Relaxed structures from a DFT study of one Cl2 molecule in organosilicate glass (SiCOH) with two methyl groups to three Si (modelled as Si27C18O45H54)

They can include metastable forms, forms that only their symmetry keeps from distorting, and reference structures, such as a clean host or a free molecule. Many lattices were held, and may come from another functional. Learned potentials proposed many of the starting structures, and made any amorphous part.

A cell of the film (18 C, 54 H, 45 O and 27 Si atoms), relaxed in r2SCAN+rVV10:
144
Lattice="12.0142 -0.9735 0.2358 -0.9962 12.2226 0.3549 0.2379 0.334 12.0871" pbc="T T T"
H 6.146 2.796 0.328
O 0.552 6.089 0.339
H 3.6 1.636 0.576
Si 2.043 5.509 0.578
H 7.824 2.512 0.821
O 4.094 8.783 0.955
Si 11.233 5.442 1.447
H 9.991 9.723 1.417
H 9.229 11.308 1.612
O 7.976 6.028 1.821
H -0.385 8.748 1.954
C 9.753 10.51 2.141
O 10.773 4.098 2.241
O 2.316 5.368 2.16
H 11.402 1.045 2.396
O 5.785 7.359 2.388
C -0.519 7.77 2.428
Si 4.636 8.497 2.438
H 10.692 10.927 2.517
H 9.679 1.37 2.579
Si 7.28 7.018 2.879
H 1.6 9.79 2.938
O 8.123 8.379 3.042
C 10.646 1.428 3.089
H 0.353 7.572 3.061
O 5.215 9.876 3.052
H 10.628 6.859 3.329
H 3.374 2.752 3.381
H 7.375 3.681 3.377
O 3.443 7.97 3.388
H 0.693 11.23 3.428
Si 8.741 9.807 3.507
Si 11.025 3.166 3.556
H 7.649 1.959 3.71
Si 2.079 4.836 3.677
C 1.498 10.55 3.717
H 2.431 11.124 3.74
O 0.559 4.289 3.801
H 5.756 0.33 3.888
H 10.61 0.768 3.961
H 4.35 4.104 3.981
O 7.504 10.779 3.958
H 1.077 2.017 4.094
C 3.379 3.601 4.072
C 7.396 2.921 4.166
O 7.232 6.218 4.276
Si 5.97 10.426 4.39
H 0.608 0.362 4.513
H 6.389 2.836 4.585
C 6.065 -0.34 4.696
O 2.228 6.092 4.71
H 2.255 0.916 4.839
C 1.207 1.224 4.828
O 10.078 3.662 4.778
O 9.67 9.558 4.819
Si 3.085 7.442 4.878
H 3.286 3.227 5.094
H 6.671 0.234 5.402
O -0.307 9.068 5.393
Si 1.162 9.764 5.352
Si 8.628 3.37 5.463
O 6.027 9.226 5.499
O 2.238 8.578 5.644
H 4.166 11.548 5.578
Si 7.927 6.252 5.74
O 9.321 7.061 5.667
O 4.427 7.162 5.747
Si 10.149 8.433 5.875
O 8.181 4.745 6.232
Si 0.621 1.705 6.501
Si 5.618 8 6.467
O 1.279 10.85 6.545
H 7.779 11.271 6.527
O 8.721 2.195 6.569
O 11.036 0.98 6.679
O 6.886 7.017 6.715
H 4.973 4.859 6.757
O 1.353 3.052 7.066
H 5.761 3.338 7.198
H 1.232 6.175 7.295
Si 9.557 1.037 7.353
O 9.943 9.018 7.361
O 0.933 0.481 7.534
H 4.032 3.559 7.502
C 5.003 4.064 7.509
C 7.734 11.629 7.56
H 2.886 5.738 7.728
O 5.179 8.518 7.933
H 6.686 11.653 7.878
H 3.962 0.311 8.036
Si 0.864 11.375 8.035
C 1.848 5.703 8.068
H 8.264 10.892 8.17
H 11.127 6.339 8.266
Si 1.242 3.998 8.395
O -0.024 10.235 8.787
O 9.675 1.429 8.927
Si 10.495 8.629 8.855
C 2.409 11.767 8.944
H 1.764 6.307 8.979
H 9.527 6.381 9.007
O 11.701 3.122 9.082
C 10.537 6.805 9.064
H 3.055 10.89 9.057
Si 5.453 4.679 9.193
O 5.368 6.296 9.334
Si 5.566 7.889 9.39
O 6.955 4.153 9.514
O 2.084 3.253 9.581
O 7.094 8.272 9.745
Si 10.454 2.482 9.896
O 9.494 9.369 9.9
H 2.183 12.172 9.933
H 10.971 6.497 10.02
O 9.446 3.696 10.263
O 4.481 4.066 10.346
O 4.582 8.573 10.472
H 7.143 11.294 10.544
H 1.501 9.053 10.558
Si 8.128 9.062 10.725
Si 3.085 3.42 10.848
Si 7.959 4.064 10.781
H 4.078 1.177 11.105
H 11.639 0.755 11.183
C 11.023 1.629 11.424
O 8 5.564 11.409
H 2.2 10.436 11.414
C 7.403 10.62 11.368
C 2.017 9.359 11.472
H 7.324 1.839 11.645
C 3.388 1.803 11.678
Si 3.589 8.455 11.747
H 2.456 1.247 11.825
O 2.403 4.412 11.944
H 10.166 1.291 12.016
H 11.614 2.311 12.045
O 3.35 6.871 12.033
O 8.528 8.078 11.964
H 6.499 10.424 11.953
H 8.122 11.143 12.006
C 7.379 2.856 12.05
H 1.339 9.184 12.313
O 10.352 6.191 12.434
Si 8.779 6.547 12.401

A cell of the film (18 C, 54 H, 45 O and 27 Si atoms), relaxed in r2SCAN+rVV10:
144
Lattice="12.0142 -0.9735 0.2358 -0.9962 12.2226 0.3549 0.2379 0.334 12.0871" pbc="T T T"
H 6.109 2.758 0.28
O 0.543 6.102 0.328
H 3.59 1.649 0.573
Si 2.035 5.526 0.576
H 7.783 2.448 0.77
O 4.125 8.784 0.951
Si 11.221 5.433 1.439
H 10.007 9.726 1.416
H 9.267 11.319 1.625
O 7.971 6.024 1.833
H -0.438 8.743 1.957
C 9.777 10.508 2.147
O 10.783 4.08 2.23
O 2.298 5.388 2.16
H 11.408 1.032 2.422
O 5.785 7.358 2.416
C -0.546 7.76 2.425
Si 4.642 8.501 2.443
H 10.721 10.909 2.529
H 9.685 1.359 2.596
Si 7.286 7.02 2.891
H 1.577 9.796 2.948
H 0.338 7.576 3.046
O 8.132 8.382 3.033
C 10.651 1.422 3.108
O 5.218 9.88 3.061
H 10.608 6.828 3.339
H 3.357 2.754 3.357
H 7.37 3.698 3.374
O 3.433 7.982 3.381
Si 8.753 9.806 3.505
H 0.72 11.262 3.454
Si 11.027 3.165 3.558
H 7.64 1.974 3.702
Si 2.076 4.844 3.675
C 1.505 10.555 3.732
H 2.456 11.099 3.749
O 0.557 4.297 3.812
H 5.759 0.326 3.895
H 4.348 4.099 3.946
O 7.516 10.784 3.946
H 10.612 0.771 3.987
C 3.376 3.601 4.049
H 1.08 2.018 4.109
C 7.39 2.936 4.16
O 7.249 6.227 4.291
Si 5.986 10.43 4.391
H 0.61 0.363 4.529
H 6.382 2.851 4.58
C 6.083 -0.337 4.703
O 2.241 6.093 4.713
C 1.211 1.225 4.843
O 10.072 3.674 4.769
O 9.669 9.553 4.824
H 2.259 0.916 4.853
Si 3.088 7.45 4.873
H 3.294 3.225 5.072
H 6.696 0.244 5.397
O -0.305 9.07 5.398
Si 1.164 9.765 5.364
Si 8.625 3.375 5.458
O 6.059 9.229 5.499
O 2.24 8.578 5.649
H 4.195 11.548 5.6
O 9.326 7.062 5.698
O 4.439 7.179 5.731
Si 7.932 6.253 5.759
Si 10.153 8.437 5.886
O 8.182 4.742 6.243
Si 0.626 1.707 6.516
Si 5.628 8.009 6.465
H 7.785 11.257 6.536
O 8.724 2.187 6.55
O 1.276 10.845 6.564
O 11.039 0.971 6.695
H 4.927 4.892 6.748
O 6.885 7.016 6.73
O 1.346 3.064 7.071
H 5.751 3.385 7.169
H 1.21 6.185 7.293
Si 9.552 1.035 7.351
O 9.95 9.035 7.368
H 4.019 3.568 7.491
C 4.98 4.093 7.493
O 0.952 0.491 7.553
C 7.73 11.625 7.564
H 2.863 5.76 7.738
O 5.174 8.536 7.924
H 6.68 11.652 7.874
H 3.987 0.272 8.056
C 1.823 5.719 8.071
Si 0.867 11.374 8.054
H 8.255 10.895 8.187
H 11.113 6.347 8.272
Si 1.225 4.011 8.398
O -0.034 10.245 8.81
O 9.652 1.438 8.924
Si 10.487 8.639 8.866
H 1.73 6.326 8.981
H 9.512 6.393 9.01
C 2.417 11.741 8.964
O 11.682 3.127 9.08
C 10.524 6.814 9.069
H 3.046 10.853 9.08
Si 5.433 4.701 9.179
O 5.337 6.317 9.331
Si 5.542 7.909 9.387
O 6.94 4.183 9.489
O 2.065 3.271 9.588
O 7.068 8.286 9.756
Si 10.433 2.492 9.891
O 9.475 9.372 9.907
H 10.956 6.502 10.025
H 2.198 12.152 9.952
O 9.425 3.709 10.253
O 4.471 4.074 10.332
O 4.546 8.598 10.457
H 1.473 9.105 10.621
H 7.199 11.324 10.589
Si 8.113 9.059 10.737
Si 3.076 3.434 10.846
Si 7.932 4.061 10.765
H 4.072 1.192 11.102
H 11.622 0.77 11.18
C 10.991 1.633 11.421
O 7.965 5.544 11.432
C 7.399 10.615 11.4
C 2.01 9.39 11.53
H 2.197 10.467 11.492
H 7.28 1.817 11.564
C 3.381 1.817 11.675
H 2.449 1.259 11.82
Si 3.583 8.474 11.755
O 2.406 4.428 11.947
H 6.461 10.422 11.931
H 10.129 1.275 11.994
C 7.341 2.822 11.998
O 3.342 6.89 12.035
O 8.515 8.06 11.961
H 11.563 2.315 12.06
H 8.095 11.094 12.094
O 10.333 6.166 12.427
Si 8.76 6.53 12.406
H 1.352 9.198 12.382

A cell of the film with one added Cl2 (18 C, 2 Cl, 54 H, 45 O and 27 Si atoms), relaxed in r2SCAN+rVV10:
146
Lattice="12.579 0.0609 0.2249 0.062 11.8359 0.0011 0.2299 -0.0009 12.4264" pbc="T T T"
H 7.505 8.349 0.194
C 11.229 2.331 0.314
C 6.58 8.917 0.346
O 8.086 11.363 0.265
H 10.283 1.789 0.416
Si 2.568 9.106 0.398
H 2.958 4.338 0.45
Si 4.24 11.745 0.483
O 0.97 9.203 0.66
H 9.258 5.968 0.788
H 4.064 7.231 0.836
O 3.225 10.535 0.809
Si 2.126 2.082 0.935
O 3.553 1.309 1.006
H 5.933 8.337 1.012
C 10.757 9.535 0.985
H 9.945 10.25 1.131
Si 6.967 10.54 1.125
C 2.333 3.876 1.22
H 1.356 4.371 1.211
H 6.111 5.952 1.175
Si 12.381 10.356 1.154
O 5.644 11.489 1.237
H 11.533 2.667 1.309
C 3.245 7.704 1.379
H 5.885 4.215 1.464
H 10.837 6.375 1.479
H 2.467 6.949 1.538
H 10.159 4.757 1.718
H 4.546 5.337 1.732
C 9.909 5.821 1.656
H 10.645 8.727 1.711
C 5.624 5.217 1.825
O 1.112 1.469 2.037
H 2.79 4.051 2.197
H 3.614 8.008 2.362
H 8.929 2.21 2.534
O 7.556 10.305 2.621
O 12.562 11.012 2.643
Si 0.332 0.526 3.077
O 8.54 7.876 3.072
Si 9.082 6.352 3.21
H 8.462 0.841 3.547
C 8.788 1.885 3.571
Si 6.199 5.377 3.557
O 7.836 5.353 3.551
O 11.579 1.372 3.759
Si 8.146 9.31 3.759
H 10.404 10.261 3.818
H 7.982 2.494 3.993
H 3.063 5.35 3.983
Cl 12.512 7.9 4.089
H 1.298 5.397 4.188
O 1.305 0.256 4.34
O 5.715 6.76 4.293
Cl 1.539 8.906 4.333
O 5.625 4.134 4.429
Si 10.352 2.128 4.496
O 10.132 6.259 4.471
O 10.73 3.715 4.582
C 9.62 10.055 4.553
C 2.254 5.412 4.716
O 6.966 9.013 4.861
H 9.385 10.984 5.079
O 1.956 2.631 5.245
H 2.353 6.38 5.217
H 5.194 1.29 5.324
H 10.026 9.347 5.283
Si 10.39 5.016 5.49
Si 6.353 7.654 5.493
Si 1.549 1.13 5.676
H 6.857 1.675 5.803
Si 2.374 4.054 5.938
O 10.26 1.582 6.037
C 5.803 1.845 6.046
Si 5.431 3.634 5.976
O 7.545 6.829 6.221
O 9.076 4.724 6.396
O 11.652 5.356 6.449
H 7.314 11.043 6.438
O 0.195 1.077 6.545
O 3.907 3.95 6.488
O 2.73 0.503 6.571
O 5.22 7.963 6.596
H 11.556 9.262 6.763
O 6.462 4.491 6.909
H 12.533 7.803 6.936
H 5.621 1.422 7.036
Si 7.77 5.443 7.058
O 1.332 4.277 7.186
O 4.05 10.181 7.201
Si 11.325 1.633 7.259
H 8.683 10.303 7.282
C 7.921 11.087 7.347
H 8.377 0.214 7.372
C 11.966 8.553 7.49
Si 12.319 4.547 7.716
O 1.468 10.37 7.715
Si 2.864 11.166 7.681
O 11.505 3.134 7.824
Si 4.791 8.895 7.841
H 11.128 8.045 7.98
O 10.758 0.629 8.389
Si 0.408 9.406 8.479
O 6.078 9.394 8.696
H 4.126 2.828 8.803
C 8.049 5.811 8.837
O 3.789 8.086 8.804
Si 6.873 10.822 8.82
O 5.739 0.206 8.965
H 8.851 6.545 8.963
O 3.191 11.763 9.149
C 12.088 5.41 9.317
H 7.142 6.23 9.286
H 8.318 4.906 9.392
H 12.582 6.382 9.362
O 1.225 8.383 9.446
H 11.02 5.548 9.515
H 2.464 5.487 9.607
O 12.007 10.395 9.61
Si 4.43 0.638 9.837
C 4.231 2.463 9.831
Si 11.361 11.858 9.794
H 7.932 2.016 9.854
Si 2.686 7.906 9.987
H 12.497 4.783 10.117
O 7.76 10.771 10.185
H 5.085 2.976 10.283
O 12.392 1.085 10.359
H 3.322 2.745 10.371
C 2.657 6.132 10.47
O 10.139 11.719 10.837
C 7.925 1.729 10.912
H 3.631 5.849 10.883
Si 8.548 11.823 11.149
H 1.893 5.931 11.229
O 3.098 8.856 11.241
H 6.909 1.867 11.295
O 4.716 11.847 11.318
H 8.583 2.417 11.454
H 6.315 9.025 11.802
Si 12.728 1.244 11.946
O 1.647 1.812 11.903
H 11.273 3.215 12.12
H 10.887 9.115 12.404
O 12.782 11.57 12.525

A cell of the film with one added Cl2 (18 C, 2 Cl, 54 H, 45 O and 27 Si atoms), relaxed in r2SCAN+rVV10:
146
Lattice="12.579 0.0609 0.2249 0.062 11.8359 0.0011 0.2299 -0.0009 12.4264" pbc="T T T"
C 11.273 2.224 0.209
H 7.573 8.342 0.184
Si 2.564 9.078 0.328
O 8.121 11.329 0.297
H 10.353 1.669 0.419
H 2.99 4.25 0.382
C 6.637 8.877 0.381
H 4.174 7.255 0.548
Si 4.277 11.723 0.481
O 3.262 10.494 0.696
O 1.017 9.146 0.816
Si 2.129 2.012 0.921
H 9.221 5.851 0.852
O 3.557 1.248 1.063
H 11.611 2.675 1.146
C 2.329 3.819 1.139
H 1.355 4.315 1.07
H 6.04 8.272 1.069
C 10.801 9.44 1.094
H 6.087 5.933 1.191
C 3.347 7.635 1.151
H 9.973 10.14 1.224
Si 6.999 10.508 1.155
H 2.609 6.831 1.252
Si 12.41 10.294 1.25
O 5.663 11.441 1.265
H 5.837 4.21 1.535
H 10.802 6.259 1.537
H 4.503 5.354 1.732
C 9.867 5.723 1.727
H 10.101 4.658 1.824
H 10.703 8.641 1.833
C 5.577 5.227 1.854
O 1.089 1.456 2.031
H 2.745 4.029 2.129
H 3.726 7.865 2.151
H 8.889 2.192 2.565
O 7.574 10.297 2.66
O 12.563 11.007 2.716
Si 0.305 0.551 3.103
O 8.524 7.85 3.058
Si 9.035 6.32 3.255
H 8.422 0.848 3.61
C 8.752 1.891 3.61
Si 6.127 5.421 3.59
O 7.761 5.356 3.602
O 11.544 1.405 3.753
Si 8.187 9.284 3.773
H 10.466 10.21 3.807
Cl 4.108 10.229 3.926
H 7.953 2.513 4.025
H 2.805 5.409 3.969
O 5.67 6.827 4.303
O 1.263 0.327 4.384
H 1.107 5.657 4.441
Si 10.321 2.138 4.526
O 5.512 4.202 4.468
O 10.046 6.258 4.544
Cl 2.517 9.188 4.481
C 9.689 9.993 4.545
O 10.683 3.726 4.649
C 2.127 5.535 4.819
O 7.044 9.006 4.91
H 9.474 10.911 5.099
H 5.035 1.333 5.27
O 1.821 2.725 5.283
H 2.425 6.46 5.323
H 10.093 9.262 5.254
Si 6.326 7.69 5.517
Si 10.303 5.017 5.557
Si 1.494 1.202 5.719
H 6.71 1.685 5.737
C 5.661 1.855 6.001
Si 5.317 3.653 5.996
Si 2.262 4.132 5.997
O 10.242 1.568 6.059
O 7.442 6.798 6.282
H 0.405 7.946 6.35
H 12.029 9.476 6.312
O 8.983 4.696 6.446
O 3.801 3.996 6.52
O 11.544 5.384 6.535
H 7.312 11.032 6.456
O 2.715 0.621 6.591
O 0.159 1.087 6.613
O 5.189 8.091 6.582
H 5.492 1.399 6.978
O 6.369 4.451 6.957
C 12.28 8.702 7.046
Si 7.671 5.41 7.109
Si 11.279 1.64 7.302
O 1.242 4.34 7.266
H 11.371 8.136 7.273
O 4.082 10.332 7.272
H 8.689 10.29 7.282
H 8.395 0.206 7.36
C 7.936 11.082 7.354
Si 2.907 11.331 7.745
Si 12.223 4.574 7.793
O 11.442 3.14 7.872
Si 4.777 8.995 7.851
O 1.528 10.528 7.87
Si 0.432 9.424 8.311
O 10.697 0.647 8.433
O 6.061 9.446 8.736
O 3.752 8.155 8.762
Si 6.901 10.852 8.843
H 4.38 3.016 8.938
C 7.942 5.776 8.89
O 5.827 0.289 8.988
H 8.75 6.502 9.022
O 3.21 0.161 9.168
H 7.035 6.208 9.328
O 1.147 8.305 9.253
C 11.963 5.423 9.395
H 12.383 6.431 9.414
O 11.864 10.255 9.4
H 8.193 4.869 9.451
H 2.426 5.491 9.513
H 10.891 5.483 9.611
Si 11.349 11.742 9.753
Si 4.548 0.765 9.878
H 8.058 2.002 9.9
Si 2.598 7.912 9.882
C 4.419 2.596 9.95
H 12.435 4.844 10.196
O 7.783 10.764 10.209
O 12.479 0.856 10.323
H 3.486 2.875 10.45
C 2.625 6.14 10.372
H 5.256 3.064 10.477
H 3.612 5.875 10.768
O 10.188 11.611 10.866
C 8.04 1.708 10.956
H 1.88 5.925 11.145
O 2.885 8.899 11.139
Si 8.602 11.782 11.181
O 4.751 0.079 11.335
H 7.027 1.868 11.338
H 8.714 2.371 11.507
Si 12.779 1.095 11.908
O 1.695 1.67 11.884
H 11.257 3.031 11.936
H 6.33 8.977 11.858
H 10.943 8.999 12.521
O 12.812 11.453 12.564

A cell of the film with one added Cl2 (18 C, 2 Cl, 54 H, 45 O and 27 Si atoms), relaxed in r2SCAN+rVV10:
146
Lattice="12.579 0.0609 0.2249 0.062 11.8359 0.0011 0.2299 -0.0009 12.4264" pbc="T T T"
C 6.75 8.865 0.147
O 3.207 10.622 0.316
O 8.08 11.387 0.283
O 12.439 11.718 0.29
H 10.384 2.108 0.439
C 11.379 2.556 0.358
Si 2.586 9.126 0.411
O 0.971 9.283 0.441
Si 4.35 11.749 0.374
H 2.934 4.3 0.596
H 5.972 8.258 0.618
H 8.446 5.28 0.891
H 9.926 6.245 0.918
C 10.775 9.548 1.041
O 3.678 1.244 1.061
Si 2.241 2 1.07
Si 7.018 10.433 1.075
Si 12.406 10.368 1.175
O 5.619 11.254 1.237
H 5.558 4.569 1.32
H 6.059 6.266 1.263
H 9.974 10.241 1.309
H 11.694 2.856 1.363
C 2.495 3.77 1.448
C 9.343 5.512 1.478
H 9.934 4.595 1.56
H 4.384 5.853 1.643
H 1.55 4.253 1.708
H 10.706 8.662 1.676
C 5.42 5.55 1.789
C 3.148 8.318 1.964
Cl 12.5 6.482 2.145
H 2.736 7.31 2.068
H 4.235 8.26 2.06
O 1.259 1.329 2.171
H 3.174 3.861 2.3
H 8.984 1.817 2.542
O 0.175 10.775 2.488
O 7.594 10.165 2.572
H 2.777 8.91 2.81
O 8.396 7.691 3.006
Si 8.829 6.131 3.131
Si 0.427 0.374 3.161
C 8.823 1.655 3.613
O 7.543 5.245 3.62
Si 5.921 5.446 3.553
H 8.421 0.644 3.73
Si 8.148 9.147 3.708
O 11.623 1.183 3.764
H 2.631 5.352 3.843
H 10.497 9.904 3.75
H 8.064 2.373 3.942
O 5.214 4.178 4.28
O 9.979 5.991 4.292
H 0.934 5.479 4.353
O 5.548 6.79 4.412
O 1.312 0.126 4.497
Si 10.394 1.918 4.522
C 9.698 9.755 4.481
O 10.745 3.512 4.613
C 1.969 5.44 4.707
O 6.994 8.953 4.857
H 9.551 10.694 5.022
H 4.907 1.289 5.123
O 1.836 2.605 5.204
H 2.196 6.39 5.204
H 10.041 9.005 5.204
Si 10.257 4.842 5.404
H 6.594 1.694 5.476
Si 6.331 7.647 5.548
Si 1.541 1.113 5.758
C 5.561 1.834 5.809
Si 5.18 3.624 5.825
Si 2.18 4.053 5.892
O 10.314 1.377 6.067
O 7.511 6.746 6.208
O 8.915 4.526 6.26
O 11.437 5.316 6.421
H 7.394 11.041 6.369
O 3.708 3.978 6.455
O 2.763 0.61 6.675
O 0.225 1.081 6.682
O 6.287 4.436 6.702
H 0.23 7.908 6.741
O 5.3 8.05 6.717
H 5.471 1.382 6.799
Si 7.645 5.29 6.942
H 11.789 9.408 6.857
O 1.141 4.25 7.141
H 8.437 0.33 7.181
H 8.825 10.43 7.216
C 8.03 11.182 7.249
Si 11.314 1.562 7.331
O 4.155 10.308 7.254
C 12.189 8.658 7.549
Si 12.134 4.527 7.686
O 11.349 3.1 7.826
Si 2.991 11.289 7.794
Si 4.91 9.043 7.923
O 1.617 10.474 7.941
H 11.344 8.09 7.951
O 10.81 0.583 8.51
Si 0.562 9.459 8.64
C 7.908 5.531 8.746
O 6.215 9.575 8.722
H 4.17 3.018 8.812
Si 7.033 10.994 8.767
O 5.934 0.416 8.883
H 2.589 5.57 8.945
H 8.716 6.248 8.925
O 3.937 8.299 8.957
O 3.344 0.082 9.224
H 8.162 4.593 9.25
H 7.001 5.934 9.21
C 11.973 5.412 9.287
H 12.514 6.362 9.303
H 10.925 5.596 9.543
O 1.368 8.413 9.595
Si 4.666 0.839 9.817
C 4.411 2.655 9.817
O 12.118 10.405 9.772
C 2.834 5.944 9.944
Si 11.458 11.87 9.926
H 8.181 2.161 9.972
Si 2.816 7.78 10.013
H 12.399 4.765 10.064
O 7.926 10.95 10.123
H 5.296 3.194 10.169
H 3.85 5.602 10.177
O 12.486 1.123 10.457
H 3.564 2.905 10.465
H 2.159 5.471 10.661
C 8.098 1.85 11.02
O 10.254 11.765 10.992
Si 8.589 0.081 11.21
O 5.001 0.259 11.297
H 7.066 2.007 11.343
O 3.22 8.289 11.504
H 6.669 9.07 11.543
H 8.742 2.504 11.617
Si 12.788 1.34 12.049
O 1.745 1.794 12.036
H 11.527 3.459 12.171
H 10.847 9.244 12.426
H 7.9 8.27 12.536
Cl 12.79 6.307 12.597

A cell of the film with one added Cl2 (18 C, 2 Cl, 54 H, 45 O and 27 Si atoms), relaxed in r2SCAN+rVV10:
146
Lattice="12.579 0.0609 0.2249 0.062 11.8359 0.0011 0.2299 -0.0009 12.4264" pbc="T T T"
O 1.012 9.947 0.125
H 2.873 4.194 0.293
O 8.253 11.083 0.343
Si 2.495 9.321 0.357
H 7.242 8.155 0.464
C 6.436 8.895 0.501
Si 4.447 11.797 0.549
O 11.868 0.204 0.576
H 8.971 5.803 0.704
O 3.507 10.511 0.784
H 11.508 3.094 0.852
O 3.681 1.288 1.15
Si 2.202 1.952 1.055
H 5.615 8.482 1.095
C 2.341 3.777 1.153
H 1.354 4.247 1.216
H 5.94 6.308 1.182
C 10.973 9.371 1.153
Si 7.047 10.463 1.245
Si 12.336 10.593 1.197
H 5.474 4.604 1.305
H 10.603 6.142 1.305
O 5.85 11.571 1.317
H 1.967 7.145 1.41
C 9.663 5.632 1.537
H 10.02 9.806 1.458
H 9.863 4.558 1.587
H 4.31 5.868 1.712
C 2.452 8.078 1.718
C 5.364 5.59 1.771
H 11.205 8.522 1.804
H 2.898 4.038 2.056
H 3.457 7.838 2.078
O 1.27 1.427 2.267
O 0.232 10.838 2.513
H 9.045 1.767 2.551
H 1.896 8.485 2.57
O 7.624 10.232 2.749
O 8.493 7.767 3.004
Si 8.928 6.207 3.12
Si 0.45 0.429 3.225
O 7.613 5.298 3.467
Si 5.984 5.471 3.495
C 8.85 1.673 3.626
H 8.441 0.673 3.791
O 11.636 1.2 3.847
H 2.671 5.296 3.763
Si 8.243 9.169 3.809
H 10.585 9.965 3.844
H 8.087 2.412 3.891
O 5.305 4.173 4.195
H 0.965 5.492 4.22
O 9.978 6.065 4.365
O 5.648 6.781 4.42
O 1.33 0.144 4.557
Si 10.403 1.975 4.553
O 10.756 3.572 4.579
C 1.988 5.436 4.604
C 9.792 9.789 4.576
H 4.768 1.249 4.994
O 7.148 8.883 4.99
H 2.235 6.401 5.061
H 9.625 10.719 5.128
O 1.763 2.638 5.224
H 6.483 1.581 5.268
H 10.156 9.038 5.288
Si 10.272 4.873 5.421
Si 6.385 7.601 5.615
C 5.474 1.761 5.654
Si 5.183 3.568 5.713
Si 1.523 1.149 5.81
Si 2.18 4.094 5.845
O 10.303 1.502 6.118
O 3.728 3.985 6.34
O 8.943 4.499 6.27
O 11.457 5.343 6.426
O 7.468 6.657 6.375
H 12.308 9.24 6.386
H 7.377 11.133 6.444
H 0.846 7.866 6.543
H 5.408 1.307 6.645
O 6.31 4.288 6.632
O 2.765 0.703 6.732
O 0.203 1.082 6.725
O 5.286 8.085 6.682
Si 7.63 5.147 6.992
O 1.197 4.356 7.128
C 12.602 8.53 7.167
H 8.277 0.514 7.3
O 4.129 10.35 7.253
H 8.863 10.664 7.29
C 7.987 11.316 7.336
Si 11.315 1.637 7.377
H 11.758 7.862 7.353
Si 12.19 4.605 7.696
Si 2.986 11.346 7.815
O 11.435 3.167 7.888
Si 4.877 9.064 7.892
O 1.601 10.556 7.928
Si 0.58 9.404 8.421
O 10.762 0.688 8.558
Cl 9.228 8.146 8.682
O 6.16 9.598 8.718
C 7.795 5.11 8.824
Si 6.984 11.009 8.838
O 3.891 8.255 8.87
O 5.9 0.437 9.006
H 4.314 3.044 8.97
H 7.569 4.095 9.169
H 8.794 5.376 9.174
H 12.481 6.534 9.212
O 3.319 0.094 9.265
C 12.019 5.546 9.256
H 7.078 5.792 9.294
H 2.525 5.548 9.371
O 11.913 10.22 9.372
H 10.969 5.667 9.534
O 1.325 8.442 9.505
Si 11.426 11.691 9.817
Si 4.617 0.819 9.934
C 4.376 2.639 9.987
Si 2.785 7.915 10.007
H 12.512 4.99 10.058
O 7.844 10.881 10.207
H 8.436 2.153 10.349
C 2.755 6.098 10.29
O 12.589 0.71 10.459
H 3.437 2.88 10.495
H 5.195 3.151 10.505
H 3.735 5.761 10.645
Cl 9.59 8.025 10.624
O 10.27 11.526 10.919
H 2.01 5.829 11.046
C 8.191 1.675 11.304
Si 8.706 11.723 11.294
O 4.887 0.17 11.397
O 3.212 8.687 11.372
H 7.12 1.8 11.488
H 10.842 2.886 11.762
H 12.398 3.724 11.764
H 6.306 9.054 11.905
Si 12.731 1.296 11.973
O 1.739 1.456 12.079
H 8.724 2.204 12.101
C 11.841 2.892 12.205
H 11.096 9.006 12.552
